Relaxed point defects in ZrSe2 (P-3m1)

Each is one defect in a periodic cell, named by the atoms that it adds and removes. Nearby atoms may have rearranged, and its site needn't be the most stable one. Unless it was free, the lattice is the bulk crystal's, which may come from another functional.

One interstitial Fe atom (FeSe36Zr18, charge +2, atomic moments summing to 3.8 μB), relaxed in r2SCAN+rVV10:
55
Lattice="11.3648 0 0 5.6824 9.8422 0 0 0 12.3665" pbc="T T T"
Zr 11.377 6.577 0.025
Zr 5.691 3.298 0.07
Se 3.792 2.194 1.594
Se 7.597 2.191 1.597
Se 11.374 2.185 1.603
Se 5.69 5.503 1.597
Se 9.464 5.473 1.57
Se 13.283 5.473 1.571
Se 7.566 8.772 1.598
Se 11.374 8.782 1.572
Se 15.177 8.771 1.598
Fe 0.002 0.002 3.088
Se 1.876 1.072 4.578
Se 5.678 1.068 4.604
Se 9.482 1.07 4.579
Se 11.361 4.347 4.583
Se 3.766 4.372 4.606
Se 7.589 4.373 4.607
Se 5.676 7.663 4.574
Se 9.45 7.653 4.577
Se 13.265 7.651 4.578
Zr 11.363 6.556 6.105
Zr 5.675 3.272 6.153
Zr 9.475 3.299 6.19
Zr 13.243 3.291 6.188
Zr 7.605 6.544 6.186
Zr 15.115 6.542 6.188
Zr 9.484 9.807 6.186
Zr 13.223 9.807 6.189
Zr 17.035 9.828 6.259
Se 3.775 2.167 7.718
Se 7.581 2.163 7.716
Se 5.675 5.473 7.718
Se 9.482 5.463 7.734
Se 13.235 5.463 7.73
Se 11.359 8.718 7.739
Se 11.363 2.191 7.766
Se 7.588 8.733 7.764
Se 15.137 8.732 7.763
Se 1.914 1.115 10.778
Se 5.69 1.13 10.813
Se 9.464 1.114 10.779
Se 3.815 4.381 10.809
Se 7.572 4.383 10.804
Se 11.375 4.374 10.829
Se 5.688 7.655 10.78
Se 9.469 7.68 10.825
Se 13.277 7.677 10.823
Zr 0.017 0.021 12.284
Zr 3.823 0.035 12.354
Zr 7.571 0.036 12.357
Zr 1.937 3.304 12.355
Zr 9.444 3.301 12.357
Zr 7.576 6.544 12.353
Zr 3.808 6.552 12.355

One interstitial Fe atom (FeSe36Zr18, charge +4), loosely relaxed in r2SCAN+rVV10:
55
Lattice="11.3648 0 0 5.6824 9.8422 0 0 0 12.3665" pbc="T T T"
Zr 7.567 6.559 0.02
Zr 11.365 6.595 0.031
Zr 15.119 6.589 0.024
Zr 13.237 9.839 0.019
Se 7.571 2.22 1.581
Se 13.242 5.442 1.569
Se 5.682 5.469 1.579
Se 9.436 5.46 1.568
Se 11.321 8.783 1.589
Se 15.177 8.787 1.56
Se 3.783 2.204 1.706
Se 11.357 2.153 1.664
Se 7.516 8.819 1.696
Fe 1.899 1.153 2.343
Se 1.924 1.06 4.588
Se 5.668 1.086 4.59
Se 9.514 1.075 4.592
Se 3.795 4.331 4.605
Se 11.398 4.336 4.591
Se 7.59 4.357 4.608
Se 13.28 7.64 4.581
Se 5.713 7.655 4.602
Se 9.48 7.653 4.614
Zr 7.585 0.009 6.117
Zr 3.816 6.537 6.121
Zr 11.373 6.53 6.114
Zr 5.71 3.268 6.2
Zr 9.48 3.274 6.184
Zr 13.274 3.368 6.248
Zr 7.591 6.523 6.197
Zr 9.588 9.775 6.258
Zr 16.967 9.771 6.253
Se 3.783 2.161 7.739
Se 11.405 2.153 7.728
Se 7.598 8.763 7.73
Se 7.6 2.157 7.753
Se 5.685 5.454 7.759
Se 9.5 5.457 7.756
Se 13.281 5.492 7.759
Se 11.426 8.703 7.753
Se 15.124 8.714 7.75
Se 1.896 1.109 10.788
Se 5.654 1.124 10.797
Se 9.433 1.133 10.771
Se 3.792 4.372 10.796
Se 7.555 4.404 10.786
Se 11.336 4.378 10.8
Se 5.686 7.641 10.788
Se 9.43 7.665 10.815
Se 13.242 7.67 10.8
Zr 16.975 9.835 12.232
Zr 3.814 -0.001 12.304
Zr 5.718 3.321 12.34
Zr 9.418 3.318 12.34
Zr 13.246 3.344 12.277

One interstitial Fe atom (FeSe36Zr18, atomic moments summing to 2.4 μB), relaxed in r2SCAN+rVV10:
55
Lattice="11.3648 0 0 5.6824 9.8422 0 0 0 12.3665" pbc="T T T"
Zr 0.015 0.018 -0.001
Zr 3.806 0.025 0.002
Zr 7.572 0.021 0.005
Zr 1.918 3.289 0.003
Zr 5.683 3.282 0.038
Zr 9.455 3.291 0.003
Zr 11.372 6.566 0.012
Se 3.788 2.194 1.594
Se 7.591 2.187 1.592
Se 11.381 2.2 1.622
Se 5.687 5.484 1.591
Se 9.465 5.472 1.578
Se 13.269 5.474 1.572
Se 7.588 8.757 1.614
Se 11.371 8.756 1.577
Se 15.159 8.755 1.618
Fe 0.002 0.002 3.089
Se 1.892 1.091 4.559
Se 5.68 1.09 4.601
Se 9.463 1.089 4.562
Se 3.783 4.371 4.603
Se 7.586 4.374 4.599
Se 11.364 4.362 4.586
Se 5.67 7.646 4.555
Se 9.459 7.658 4.585
Se 13.264 7.652 4.583
Zr 11.368 6.565 6.138
Zr 5.678 3.28 6.164
Zr 9.476 3.303 6.186
Zr 13.243 3.298 6.179
Zr 7.596 6.555 6.174
Zr 15.134 6.556 6.174
Zr 9.479 9.824 6.173
Zr 13.246 9.821 6.174
Zr 17.035 9.828 6.177
Se 3.771 2.181 7.724
Se 7.577 2.179 7.725
Se 11.355 2.181 7.74
Se 5.673 5.481 7.726
Se 9.467 5.476 7.745
Se 13.236 5.477 7.736
Se 7.567 8.75 7.736
Se 11.355 8.733 7.738
Se 15.143 8.751 7.745
Se 1.908 1.094 10.797
Se 5.698 1.113 10.806
Se 9.483 1.096 10.807
Se 3.815 4.37 10.807
Se 7.584 4.37 10.797
Se 11.378 4.365 10.818
Se 5.696 7.666 10.802
Se 9.474 7.667 10.818
Se 13.28 7.664 10.819
Zr 3.808 6.549 12.365
Zr 7.575 6.543 12.357

One interstitial Fe atom (FeSe36Zr18, charge -2), loosely relaxed in r2SCAN+rVV10:
55
Lattice="11.3648 0 0 5.6824 9.8422 0 0 0 12.3665" pbc="T T T"
Zr 7.557 0.006 0.002
Zr 9.48 3.246 0.016
Zr 5.623 3.25 0.029
Zr 11.336 6.548 0.02
Zr 3.788 6.556 0.01
Zr 7.554 6.6 0.004
Zr 0.067 0.048 0.097
Zr 3.695 0.04 0.091
Zr 1.875 3.203 0.082
Se 7.565 2.181 1.585
Se 5.671 5.467 1.581
Se 9.456 5.471 1.581
Se 13.252 5.466 1.592
Se 11.355 8.749 1.59
Se 15.136 8.745 1.585
Se 3.829 2.222 1.679
Se 11.289 2.244 1.681
Se 7.58 8.667 1.682
Fe 1.86 1.091 2.12
Se 1.954 1.102 4.486
Se 5.715 1.106 4.592
Se 9.476 1.106 4.572
Se 3.825 4.393 4.584
Se 7.592 4.381 4.596
Se 11.363 4.391 4.582
Se 5.698 7.635 4.581
Se 9.492 7.637 4.586
Se 13.269 7.658 4.601
Zr 1.917 3.294 6.123
Zr 5.691 9.84 6.107
Zr 9.478 9.837 6.142
Zr 7.586 0.001 6.162
Zr 5.702 3.282 6.169
Zr 9.494 3.28 6.17
Zr 3.793 6.56 6.176
Zr 7.59 6.569 6.178
Zr 11.375 6.564 6.18
Se 3.783 2.179 7.714
Se 7.587 2.186 7.745
Se 11.388 2.178 7.702
Se 5.694 5.467 7.746
Se 13.274 5.455 7.744
Se 7.584 8.759 7.721
Se 11.38 8.752 7.736
Se 15.183 8.753 7.721
Se 9.487 5.465 7.75
Se 1.887 1.093 10.745
Se 5.656 1.086 10.823
Se 9.473 1.08 10.826
Se 3.764 4.364 10.824
Se 7.575 4.379 10.848
Se 11.361 4.37 10.823
Se 13.245 7.649 10.812
Se 5.663 7.679 10.825
Se 9.462 7.667 10.823

One interstitial Fe atom (FeSe36Zr18, charge +1, atomic moments summing to 3 μB), relaxed in r2SCAN+rVV10:
55
Lattice="11.3648 0 0 5.6824 9.8422 0 0 0 12.3665" pbc="T T T"
Zr 3.808 0.026 0.004
Zr 7.571 0.025 0.005
Zr 1.917 3.3 0
Zr 5.683 3.283 0.047
Zr 9.456 3.299 0.001
Zr 11.376 6.57 0.012
Se 3.786 2.195 1.591
Se 7.595 2.19 1.589
Se 11.374 2.198 1.61
Se 5.689 5.492 1.586
Se 9.466 5.475 1.574
Se 13.272 5.477 1.573
Se 7.584 8.762 1.611
Se 11.371 8.757 1.574
Se 15.165 8.762 1.611
Fe 0.002 0.001 3.088
Se 1.885 1.085 4.565
Se 5.68 1.089 4.603
Se 9.468 1.085 4.566
Se 3.78 4.37 4.603
Se 7.585 4.372 4.603
Se 11.362 4.353 4.59
Se 5.677 7.648 4.566
Se 9.456 7.657 4.587
Se 13.264 7.652 4.586
Zr 11.367 6.561 6.13
Zr 5.675 3.276 6.165
Zr 9.473 3.305 6.189
Zr 13.247 3.295 6.184
Zr 7.595 6.548 6.176
Zr 15.134 6.546 6.177
Zr 5.676 9.824 6.196
Zr 9.479 9.822 6.171
Zr 13.244 9.821 6.173
Se 3.777 2.174 7.725
Se 7.586 2.168 7.721
Se 11.364 2.178 7.741
Se 5.677 5.475 7.726
Se 9.477 5.469 7.743
Se 13.242 5.47 7.736
Se 7.578 8.74 7.74
Se 11.359 8.723 7.729
Se 15.147 8.74 7.741
Se 1.905 1.106 10.802
Se 5.692 1.122 10.811
Se 9.473 1.106 10.804
Se 3.809 4.376 10.808
Se 7.574 4.376 10.801
Se 11.375 4.371 10.816
Se 5.687 7.668 10.801
Se 9.465 7.679 10.822
Se 13.274 7.672 10.818
Zr 0.011 0.021 12.348
Zr 7.578 6.542 12.353
Zr 3.805 6.552 12.359

One interstitial Fe atom (FeSe36Zr18, charge +3, atomic moments summing to 4.5 μB), relaxed in r2SCAN+rVV10:
55
Lattice="11.3648 0 0 5.6824 9.8422 0 0 0 12.3665" pbc="T T T"
Zr 3.792 6.53 0.002
Zr 11.368 6.562 0.005
Zr 5.69 3.282 0.079
Se 11.365 2.135 1.589
Se 3.779 2.177 1.593
Se 7.604 2.171 1.598
Se 5.687 5.491 1.596
Se 9.469 5.467 1.577
Se 13.268 5.467 1.579
Se 7.53 8.774 1.587
Se 11.369 8.754 1.572
Se 15.207 8.783 1.59
Fe 0.002 0.002 3.088
Se 1.844 1.064 4.587
Se 5.681 1.092 4.605
Se 9.522 1.072 4.589
Se 3.784 4.378 4.597
Se 7.583 4.38 4.6
Se 11.364 4.354 4.579
Se 5.686 7.711 4.588
Se 9.448 7.674 4.579
Se 13.272 7.67 4.584
Zr 11.362 6.563 6.097
Zr 5.683 3.284 6.171
Zr 9.471 3.325 6.18
Zr 13.26 3.317 6.175
Zr 7.613 6.546 6.179
Zr 15.121 6.54 6.183
Zr 9.494 9.828 6.182
Zr 13.217 9.827 6.185
Zr 11.35 0 6.359
Se 3.77 2.185 7.72
Se 7.593 2.18 7.72
Se 5.68 5.496 7.718
Se 9.488 5.48 7.737
Se 13.234 5.485 7.727
Se 11.367 8.726 7.733
Se 11.369 2.226 7.774
Se 7.608 8.736 7.775
Se 15.119 8.729 7.778
Se 1.932 1.116 10.764
Se 5.685 1.12 10.809
Se 9.443 1.11 10.768
Se 11.371 4.35 10.825
Se 3.817 4.362 10.818
Se 7.563 4.365 10.805
Se 5.683 7.62 10.769
Se 9.458 7.667 10.823
Se 13.281 7.661 10.823
Zr 0.019 0.004 12.183
Zr 3.834 0.021 12.358
Zr 7.557 0.018 12.361
Zr 1.929 3.305 12.361
Zr 9.438 3.3 12.364
Zr 7.58 6.52 12.362
